Relaxed structures from a DFT study of Co on Ru's site at the antiphase boundary on (110) in RuAl (Pm-3m)

They can include metastable forms and reference structures, such as a clean host or a free molecule. Learned potentials proposed many of the starting structures, and made any amorphous part.

A guest at one site (Al66CoRu65, net moment 0.4 μB), relaxed in r2SCAN:
132
Lattice="0 8.4377 0 -8.9495 0 0 -1.4916 0.5593 23.3739" pbc="T T T"
Co -8.94 1.812 0.944
Ru -5.978 1.813 0.946
Ru -2.952 1.813 0.946
Al -7.468 3.903 0.944
Al -4.466 3.92 0.944
Al -1.464 3.904 0.944
Ru -8.94 6.031 0.946
Ru -5.962 6.031 0.947
Ru -2.968 6.031 0.947
Al -4.466 8.145 0.944
Al -7.468 8.162 0.944
Al -1.464 8.162 0.944
Al -7.467 1.815 3.031
Al -4.465 1.815 3.047
Al -1.463 1.815 3.031
Ru -8.939 3.91 3.034
Ru -5.962 3.922 3.043
Ru -2.967 3.922 3.044
Ru -5.962 8.145 3.043
Ru -2.967 8.145 3.044
Ru -8.939 8.157 3.034
Al -7.455 6.034 3.057
Al -4.465 6.034 3.054
Al -1.475 6.034 3.057
Ru -5.96 1.817 5.15
Ru -2.97 1.817 5.15
Ru -8.94 1.817 5.151
Al -7.452 3.925 5.157
Al -4.465 3.923 5.154
Al -1.478 3.925 5.157
Ru -8.939 6.036 5.159
Ru -5.955 6.036 5.158
Ru -2.974 6.036 5.158
Al -7.453 8.142 5.157
Al -4.465 8.144 5.154
Al -1.478 8.142 5.157
Al -4.466 1.808 7.248
Al -7.451 1.808 7.25
Al -1.481 1.808 7.25
Ru -8.941 3.918 7.278
Ru -5.957 3.918 7.275
Ru -2.975 3.918 7.275
Al -7.45 6.027 7.254
Al -4.466 6.027 7.254
Al -1.482 6.027 7.254
Ru -8.941 8.137 7.278
Ru -5.958 8.138 7.274
Ru -2.975 8.139 7.275
Al -7.447 3.952 9.314
Al -4.464 3.951 9.313
Al -1.482 3.952 9.314
Al -7.447 8.171 9.314
Al -4.465 8.171 9.313
Al -1.482 8.17 9.314
Ru -8.939 1.829 9.474
Ru -5.956 1.829 9.472
Ru -2.973 1.829 9.472
Ru -8.938 6.048 9.476
Ru -5.955 6.048 9.473
Ru -2.972 6.048 9.473
Ru -7.454 2.362 11.572
Ru -4.471 2.361 11.571
Ru -1.488 2.361 11.572
Ru -7.455 6.581 11.573
Ru -4.472 6.581 11.572
Ru -1.489 6.581 11.573
Al -8.946 4.458 11.732
Al -5.962 4.458 11.732
Al -2.98 4.458 11.732
Al -8.945 8.677 11.732
Al -5.962 8.677 11.731
Al -2.98 8.677 11.732
Al -8.943 2.382 13.794
Al -5.961 2.382 13.794
Al -2.979 2.382 13.794
Ru -7.452 4.49 13.77
Ru -4.469 4.49 13.77
Ru -1.486 4.49 13.77
Al -8.944 6.601 13.793
Al -5.961 6.601 13.794
Al -2.979 6.601 13.793
Ru -7.452 8.709 13.77
Ru -4.469 8.71 13.77
Ru -1.486 8.709 13.77
Ru -7.453 2.374 15.893
Ru -4.471 2.374 15.893
Ru -1.487 2.374 15.892
Al -8.944 4.485 15.889
Al -5.961 4.485 15.889
Al -2.98 4.486 15.889
Ru -7.454 6.592 15.891
Ru -4.471 6.592 15.891
Ru -1.487 6.592 15.89
Al -8.944 8.704 15.889
Al -5.962 8.704 15.889
Al -2.979 8.704 15.889
Al -8.946 2.375 18
Al -5.962 2.375 18.002
Al -2.979 2.375 18
Ru -7.454 4.485 18.006
Ru -4.471 4.485 18.006
Ru -1.488 4.485 18.003
Al -8.946 6.594 17.995
Al -5.962 6.594 17.996
Al -2.979 6.594 17.995
Ru -7.454 8.704 18.006
Ru -4.472 8.704 18.006
Ru -1.488 8.704 18.003
Ru -7.456 2.378 20.115
Ru -4.467 2.378 20.115
Ru -1.487 2.378 20.114
Al -8.947 4.487 20.113
Al -5.961 4.486 20.116
Al -2.975 4.487 20.114
Ru -7.453 6.597 20.107
Ru -4.471 6.597 20.107
Ru -1.487 6.597 20.105
Al -8.947 8.705 20.113
Al -5.961 8.706 20.116
Al -2.975 8.705 20.113
Al -8.959 2.375 22.237
Al -5.959 2.375 22.222
Al -2.959 2.375 22.236
Ru -7.456 4.483 22.219
Ru -4.462 4.482 22.22
Ru -1.484 4.47 22.228
Al -8.949 6.594 22.213
Al -5.959 6.594 22.216
Al -2.97 6.594 22.213
Ru -7.457 8.705 22.219
Ru -4.462 8.705 22.22
Ru -1.485 8.717 22.227

A guest at one site (Al66CoRu65, net moment 0.7 μB), relaxed in r2SCAN:
132
Lattice="0 8.4377 0 -8.9495 0 0 -1.4916 0.5593 23.3739" pbc="T T T"
Ru -8.94 1.816 0.949
Ru -5.957 1.815 0.949
Ru -2.973 1.815 0.95
Al -7.45 3.926 0.948
Al -4.466 3.926 0.945
Al -1.482 3.926 0.948
Ru -8.94 6.034 0.947
Ru -5.957 6.034 0.949
Ru -2.974 6.034 0.949
Al -7.45 8.145 0.947
Al -4.466 8.145 0.946
Al -1.482 8.144 0.947
Al -7.45 1.822 3.062
Al -4.465 1.821 3.063
Al -1.479 1.822 3.063
Ru -8.939 3.931 3.057
Ru -5.954 3.93 3.055
Ru -2.974 3.93 3.056
Al -7.448 6.04 3.061
Al -4.464 6.041 3.062
Al -1.482 6.04 3.061
Ru -8.939 8.149 3.055
Ru -5.956 8.15 3.055
Ru -2.973 8.15 3.055
Ru -8.939 1.824 5.175
Ru -5.957 1.826 5.166
Ru -2.972 1.825 5.166
Al -7.446 3.933 5.168
Al -4.465 3.934 5.172
Al -1.484 3.933 5.169
Ru -8.94 6.048 5.164
Ru -5.956 6.046 5.168
Ru -2.972 6.046 5.168
Al -7.447 8.153 5.172
Al -4.465 8.151 5.172
Al -1.483 8.153 5.171
Al -7.461 1.822 7.267
Al -4.466 1.817 7.255
Al -1.47 1.823 7.267
Ru -8.94 3.931 7.29
Ru -5.961 3.923 7.292
Ru -2.972 3.922 7.291
Al -7.446 6.039 7.263
Al -4.465 6.037 7.262
Al -1.485 6.038 7.264
Ru -8.941 8.15 7.307
Ru -5.961 8.153 7.292
Ru -2.971 8.153 7.292
Al -7.468 3.955 9.325
Al -4.464 3.972 9.32
Al -1.462 3.954 9.324
Al -7.449 8.192 9.333
Al -4.464 8.177 9.324
Al -1.48 8.192 9.334
Co -8.94 1.845 9.463
Ru -5.96 1.846 9.468
Ru -2.97 1.845 9.468
Ru -8.939 6.061 9.476
Ru -5.958 6.056 9.477
Ru -2.969 6.056 9.477
Ru -7.471 2.338 11.529
Ru -1.47 2.337 11.529
Ru -4.472 2.352 11.565
Ru -7.457 6.583 11.574
Ru -4.472 6.574 11.572
Ru -1.485 6.583 11.575
Al -8.946 4.448 11.72
Al -5.969 4.448 11.72
Al -2.972 4.447 11.72
Al -5.965 8.667 11.735
Al -2.977 8.668 11.734
Al -8.945 8.675 11.753
Al -8.946 2.368 13.781
Al -5.971 2.369 13.774
Al -2.966 2.37 13.773
Ru -7.454 4.477 13.755
Ru -4.47 4.473 13.755
Ru -1.485 4.478 13.755
Al -8.944 6.588 13.792
Al -5.959 6.589 13.788
Al -2.981 6.588 13.788
Ru -7.452 8.695 13.776
Ru -4.469 8.703 13.767
Ru -1.488 8.694 13.776
Ru -7.453 2.365 15.88
Ru -4.471 2.365 15.876
Ru -1.488 2.366 15.881
Al -8.945 4.476 15.879
Al -5.962 4.475 15.877
Al -2.979 4.475 15.877
Ru -7.453 6.58 15.885
Ru -4.471 6.581 15.883
Ru -1.489 6.58 15.884
Al -8.945 8.694 15.888
Al -5.96 8.695 15.886
Al -2.98 8.695 15.887
Al -8.945 2.369 17.988
Al -5.961 2.369 17.986
Al -2.98 2.368 17.987
Ru -7.454 4.478 17.996
Ru -4.471 4.478 17.994
Ru -1.489 4.478 17.996
Al -8.946 6.587 17.989
Al -5.962 6.587 17.99
Al -2.979 6.588 17.989
Ru -7.454 8.698 17.998
Ru -4.472 8.698 17.998
Ru -1.488 8.698 17.998
Ru -7.453 2.375 20.102
Ru -4.47 2.375 20.101
Ru -1.487 2.375 20.102
Al -8.944 4.483 20.105
Al -5.961 4.483 20.105
Al -2.978 4.483 20.105
Ru -7.453 6.593 20.102
Ru -4.47 6.593 20.102
Ru -1.487 6.593 20.102
Al -8.944 8.702 20.106
Al -5.961 8.702 20.107
Al -2.978 8.702 20.106
Al -8.943 2.375 22.212
Al -5.959 2.375 22.212
Al -2.976 2.374 22.213
Ru -7.451 4.484 22.213
Ru -4.467 4.484 22.213
Ru -1.485 4.484 22.213
Al -8.942 6.593 22.212
Al -5.959 6.593 22.212
Al -2.977 6.593 22.212
Ru -7.451 8.703 22.213
Ru -4.468 8.703 22.213
Ru -1.484 8.702 22.213

A guest at one site (Al66CoRu65, net moment 0.3 μB), relaxed in r2SCAN:
132
Lattice="0 8.4377 0 -8.9495 0 0 -1.4916 0.5593 23.3739" pbc="T T T"
Ru -8.94 1.815 0.949
Al -7.451 3.924 0.948
Al -4.466 3.924 0.947
Al -1.481 3.924 0.948
Al -7.452 8.143 0.95
Al -4.466 8.143 0.949
Al -1.48 8.143 0.95
Ru -5.956 1.813 0.952
Ru -2.973 1.813 0.952
Ru -8.94 6.032 0.95
Ru -5.956 6.033 0.953
Ru -2.974 6.033 0.953
Al -7.451 1.818 3.064
Al -4.464 1.818 3.066
Al -1.478 1.818 3.064
Ru -8.939 3.927 3.057
Ru -5.956 3.927 3.053
Ru -2.973 3.926 3.053
Al -7.452 6.036 3.067
Al -4.465 6.036 3.068
Al -1.477 6.036 3.067
Ru -8.938 8.145 3.061
Ru -5.956 8.145 3.057
Ru -2.971 8.145 3.057
Ru -8.939 1.805 5.181
Ru -5.96 1.817 5.168
Ru -2.968 1.817 5.168
Al -7.451 3.927 5.167
Al -4.465 3.927 5.166
Al -1.479 3.927 5.166
Ru -5.961 6.041 5.171
Ru -2.968 6.041 5.171
Ru -8.939 6.054 5.185
Al -7.458 8.146 5.177
Al -4.465 8.145 5.169
Al -1.472 8.146 5.177
Al -7.459 1.801 7.256
Al -4.466 1.807 7.256
Al -1.473 1.801 7.256
Ru -8.941 3.919 7.287
Ru -5.959 3.921 7.282
Ru -2.973 3.921 7.282
Al -7.462 6.04 7.261
Al -4.466 6.03 7.259
Al -1.47 6.04 7.261
Co -8.94 8.144 7.274
Ru -5.982 8.138 7.281
Ru -2.949 8.138 7.281
Al -7.446 3.952 9.318
Al -4.464 3.952 9.317
Al -1.482 3.952 9.318
Al -7.468 8.167 9.293
Al -4.464 8.171 9.309
Al -1.46 8.167 9.294
Ru -8.938 1.806 9.453
Ru -5.961 1.824 9.468
Ru -2.967 1.824 9.468
Ru -8.937 6.067 9.458
Ru -5.96 6.055 9.472
Ru -2.966 6.055 9.472
Ru -7.458 2.362 11.562
Ru -4.472 2.358 11.562
Ru -1.487 2.362 11.563
Ru -7.454 6.576 11.57
Ru -4.472 6.576 11.568
Ru -1.49 6.577 11.57
Al -8.947 4.461 11.73
Al -5.962 4.454 11.729
Al -2.98 4.454 11.729
Al -8.947 8.673 11.723
Al -5.966 8.672 11.722
Al -2.977 8.673 11.723
Al -8.945 2.381 13.787
Al -5.963 2.38 13.786
Al -2.977 2.38 13.786
Ru -7.453 4.489 13.765
Ru -4.47 4.487 13.765
Ru -1.487 4.489 13.766
Al -8.945 6.599 13.79
Al -5.96 6.599 13.789
Al -2.979 6.599 13.789
Ru -7.453 8.707 13.762
Ru -4.47 8.708 13.76
Ru -1.486 8.707 13.762
Ru -7.454 2.372 15.884
Ru -4.471 2.371 15.883
Ru -1.488 2.371 15.885
Al -8.945 4.483 15.884
Al -5.962 4.483 15.883
Al -2.979 4.483 15.884
Ru -7.454 6.591 15.886
Ru -4.471 6.591 15.886
Ru -1.488 6.591 15.887
Al -8.945 8.702 15.882
Al -5.962 8.702 15.881
Al -2.979 8.702 15.882
Al -8.945 2.374 17.991
Al -5.962 2.374 17.991
Al -2.98 2.374 17.991
Ru -7.454 4.484 17.998
Ru -4.472 4.484 17.998
Ru -1.488 4.484 17.999
Al -8.945 6.593 17.992
Al -5.962 6.593 17.992
Al -2.98 6.593 17.992
Ru -7.454 8.703 17.998
Ru -4.472 8.703 17.998
Ru -1.488 8.703 17.998
Ru -7.453 2.378 20.104
Ru -4.47 2.378 20.105
Ru -1.487 2.378 20.104
Al -8.943 4.486 20.106
Al -5.961 4.486 20.107
Al -2.979 4.486 20.106
Ru -7.453 6.597 20.105
Ru -4.471 6.597 20.105
Ru -1.487 6.597 20.105
Al -8.943 8.705 20.107
Al -5.961 8.705 20.108
Al -2.979 8.705 20.107
Al -8.942 2.375 22.215
Al -5.959 2.375 22.215
Al -2.977 2.375 22.215
Ru -7.451 4.485 22.215
Ru -4.467 4.485 22.215
Ru -1.485 4.485 22.212
Al -8.942 6.594 22.216
Al -5.959 6.594 22.216
Al -2.977 6.594 22.216
Ru -7.451 8.704 22.216
Ru -4.467 8.703 22.216
Ru -1.484 8.703 22.214

A guest at one site (Al66CoRu65, net moment 0.1 μB), relaxed in r2SCAN:
132
Lattice="0 8.4377 0 -8.9495 0 0 -1.4916 0.5593 23.3739" pbc="T T T"
Ru -8.94 6.031 0.948
Ru -5.957 6.031 0.949
Ru -2.974 6.031 0.95
Ru -8.94 1.813 0.958
Ru -5.96 1.812 0.959
Ru -2.97 1.812 0.959
Al -7.454 3.924 0.951
Al -4.466 3.922 0.953
Al -1.478 3.924 0.951
Al -7.454 8.141 0.951
Al -4.466 8.142 0.953
Al -1.478 8.141 0.952
Al -7.466 1.815 3.085
Al -4.465 1.816 3.069
Al -1.463 1.815 3.085
Ru -8.939 3.909 3.07
Ru -5.962 3.923 3.057
Ru -2.966 3.922 3.057
Al -7.455 6.035 3.058
Al -4.464 6.035 3.059
Al -1.474 6.035 3.058
Ru -5.962 8.145 3.057
Ru -2.967 8.146 3.057
Ru -8.939 8.159 3.071
Co -8.94 1.819 5.169
Ru -5.979 1.817 5.164
Ru -2.95 1.817 5.164
Al -7.464 3.906 5.164
Al -4.465 3.92 5.162
Al -1.466 3.907 5.164
Ru -8.939 6.037 5.163
Ru -5.96 6.036 5.159
Ru -2.97 6.036 5.159
Al -4.465 8.147 5.162
Al -7.464 8.161 5.164
Al -1.467 8.161 5.163
Al -7.463 1.808 7.234
Al -4.466 1.808 7.25
Al -1.469 1.808 7.235
Ru -8.94 3.901 7.262
Ru -5.962 3.917 7.274
Ru -2.97 3.917 7.274
Al -7.452 6.028 7.253
Al -4.466 6.027 7.253
Al -1.479 6.028 7.253
Ru -5.961 8.14 7.273
Ru -2.97 8.14 7.274
Ru -8.941 8.157 7.261
Al -7.448 3.951 9.31
Al -4.464 3.952 9.309
Al -1.48 3.951 9.31
Al -7.449 8.17 9.309
Al -4.464 8.169 9.308
Al -1.479 8.17 9.309
Ru -8.939 1.831 9.464
Ru -5.956 1.829 9.467
Ru -2.972 1.829 9.467
Ru -8.938 6.046 9.467
Ru -5.956 6.048 9.472
Ru -2.971 6.047 9.472
Ru -7.454 2.36 11.566
Ru -4.472 2.36 11.565
Ru -1.489 2.36 11.566
Ru -7.455 6.58 11.569
Ru -4.472 6.58 11.568
Ru -1.489 6.58 11.569
Al -8.946 4.457 11.726
Al -5.963 4.457 11.727
Al -2.98 4.457 11.727
Al -8.946 8.677 11.728
Al -5.963 8.676 11.727
Al -2.98 8.676 11.727
Al -8.944 2.382 13.788
Al -5.961 2.382 13.788
Al -2.978 2.382 13.788
Ru -7.453 4.49 13.764
Ru -4.469 4.49 13.765
Ru -1.486 4.49 13.765
Al -8.945 6.601 13.79
Al -5.961 6.601 13.79
Al -2.978 6.601 13.79
Ru -7.453 8.709 13.765
Ru -4.47 8.709 13.765
Ru -1.487 8.709 13.766
Ru -7.454 2.374 15.887
Ru -4.471 2.374 15.886
Ru -1.487 2.373 15.888
Al -8.945 4.485 15.885
Al -5.962 4.485 15.884
Al -2.979 4.485 15.885
Ru -7.454 6.592 15.887
Ru -4.471 6.592 15.887
Ru -1.488 6.592 15.888
Al -8.945 8.704 15.885
Al -5.962 8.704 15.885
Al -2.979 8.704 15.885
Al -8.944 2.375 17.994
Al -5.962 2.375 17.994
Al -2.98 2.375 17.994
Ru -7.454 4.485 18
Ru -4.472 4.485 18
Ru -1.488 4.485 18
Al -8.944 6.594 17.993
Al -5.962 6.594 17.994
Al -2.981 6.594 17.993
Ru -7.454 8.704 18
Ru -4.472 8.704 18
Ru -1.488 8.704 18.001
Ru -7.453 2.378 20.109
Ru -4.471 2.378 20.109
Ru -1.487 2.378 20.107
Al -8.943 4.487 20.109
Al -5.961 4.487 20.11
Al -2.979 4.487 20.109
Ru -7.453 6.597 20.107
Ru -4.47 6.597 20.107
Ru -1.487 6.597 20.104
Al -8.943 8.705 20.109
Al -5.961 8.705 20.11
Al -2.979 8.705 20.109
Al -8.944 2.375 22.22
Al -5.959 2.375 22.222
Al -2.975 2.375 22.22
Ru -7.451 4.484 22.219
Ru -4.468 4.484 22.219
Ru -1.485 4.484 22.214
Al -8.944 6.594 22.215
Al -5.959 6.594 22.216
Al -2.975 6.594 22.215
Ru -7.451 8.704 22.219
Ru -4.468 8.704 22.219
Ru -1.485 8.703 22.215

A guest at one site (Al66CoRu65, net moment 0.4 μB), relaxed in r2SCAN:
132
Lattice="0 8.4377 0 -8.9495 0 0 -1.4916 0.5593 23.3739" pbc="T T T"
Ru -8.934 1.81 0.939
Ru -5.957 1.798 0.929
Ru -2.979 1.81 0.939
Al -7.443 3.923 0.943
Al -4.472 3.923 0.943
Al -1.483 3.923 0.94
Ru -8.934 6.033 0.939
Ru -5.957 6.045 0.929
Ru -2.979 6.033 0.939
Al -7.431 8.142 0.918
Al -4.484 8.142 0.918
Al -1.483 8.142 0.934
Al -1.482 1.814 3.048
Ru -8.94 3.924 3.048
Ru -5.956 3.924 3.048
Ru -2.972 3.924 3.047
Al -1.482 6.035 3.048
Ru -8.935 8.143 3.04
Ru -5.956 8.143 3.04
Ru -2.976 8.143 3.039
Al -7.444 1.816 3.05
Al -4.469 1.816 3.05
Al -7.444 6.033 3.05
Al -4.468 6.033 3.05
Ru -8.94 1.816 5.155
Ru -5.956 1.817 5.158
Ru -2.973 1.817 5.155
Al -7.447 3.924 5.161
Al -4.466 3.924 5.161
Al -1.482 3.924 5.161
Ru -8.94 6.036 5.155
Ru -5.956 6.036 5.158
Ru -2.973 6.036 5.155
Al -7.447 8.143 5.157
Al -4.466 8.143 5.157
Al -1.482 8.143 5.155
Al -7.449 1.808 7.254
Al -4.465 1.808 7.254
Al -1.483 1.808 7.253
Ru -8.941 3.919 7.278
Ru -5.957 3.919 7.281
Ru -2.974 3.919 7.278
Al -7.449 6.027 7.254
Al -4.465 6.027 7.254
Al -1.483 6.027 7.254
Ru -8.941 8.138 7.277
Ru -5.958 8.138 7.278
Ru -2.974 8.138 7.276
Al -7.448 3.951 9.317
Al -4.464 3.951 9.317
Al -1.481 3.951 9.316
Al -7.448 8.17 9.316
Al -4.463 8.17 9.316
Al -1.481 8.17 9.315
Ru -8.939 1.828 9.475
Ru -5.955 1.828 9.475
Ru -2.972 1.829 9.476
Ru -8.939 6.048 9.476
Ru -5.956 6.048 9.476
Ru -2.972 6.048 9.476
Ru -7.454 2.362 11.574
Ru -4.471 2.362 11.574
Ru -1.488 2.362 11.574
Ru -7.455 6.581 11.575
Ru -4.471 6.581 11.575
Ru -1.489 6.581 11.574
Al -8.947 4.458 11.733
Al -5.962 4.459 11.733
Al -2.979 4.458 11.733
Al -8.947 8.677 11.734
Al -5.962 8.677 11.734
Al -2.979 8.677 11.735
Al -8.945 2.383 13.796
Al -5.961 2.383 13.796
Al -2.978 2.382 13.796
Ru -7.453 4.491 13.769
Ru -4.47 4.491 13.771
Ru -1.486 4.491 13.772
Al -8.945 6.601 13.796
Al -5.961 6.602 13.796
Al -2.978 6.602 13.796
Ru -7.453 8.709 13.772
Ru -4.469 8.71 13.773
Ru -1.486 8.709 13.773
Ru -7.454 2.374 15.892
Ru -4.47 2.373 15.895
Ru -1.488 2.373 15.895
Al -8.944 4.485 15.889
Al -5.963 4.485 15.889
Al -2.978 4.485 15.889
Ru -7.454 6.592 15.892
Ru -4.47 6.593 15.895
Ru -1.488 6.593 15.895
Al -8.944 8.704 15.893
Al -5.963 8.704 15.893
Al -2.978 8.704 15.895
Al -8.942 2.376 18
Al -5.966 2.376 18
Al -2.979 2.374 18.002
Ru -7.454 4.485 18.001
Ru -4.471 4.485 18.002
Ru -1.489 4.485 18.003
Al -8.942 6.593 18
Al -5.966 6.593 18
Al -2.979 6.595 18.002
Ru -7.454 8.704 18.01
Ru -4.475 8.704 18.01
Ru -1.485 8.704 18.011
Ru -7.454 2.364 20.121
Ru -4.476 2.376 20.111
Ru -1.481 2.376 20.111
Al -8.938 4.487 20.107
Al -5.967 4.487 20.107
Al -2.978 4.487 20.11
Ru -7.453 6.612 20.121
Ru -4.476 6.599 20.11
Ru -1.481 6.6 20.111
Al -8.927 8.705 20.131
Al -5.979 8.705 20.132
Al -2.978 8.705 20.116
Al -8.925 2.356 22.212
Al -5.977 2.356 22.212
Al -2.976 2.372 22.212
Ru -7.451 4.484 22.212
Ru -4.473 4.484 22.212
Ru -1.479 4.484 22.212
Al -8.925 6.613 22.212
Al -5.977 6.613 22.212
Al -2.976 6.596 22.212
Co -7.451 8.703 22.212
Ru -4.488 8.703 22.212
Ru -1.464 8.703 22.212
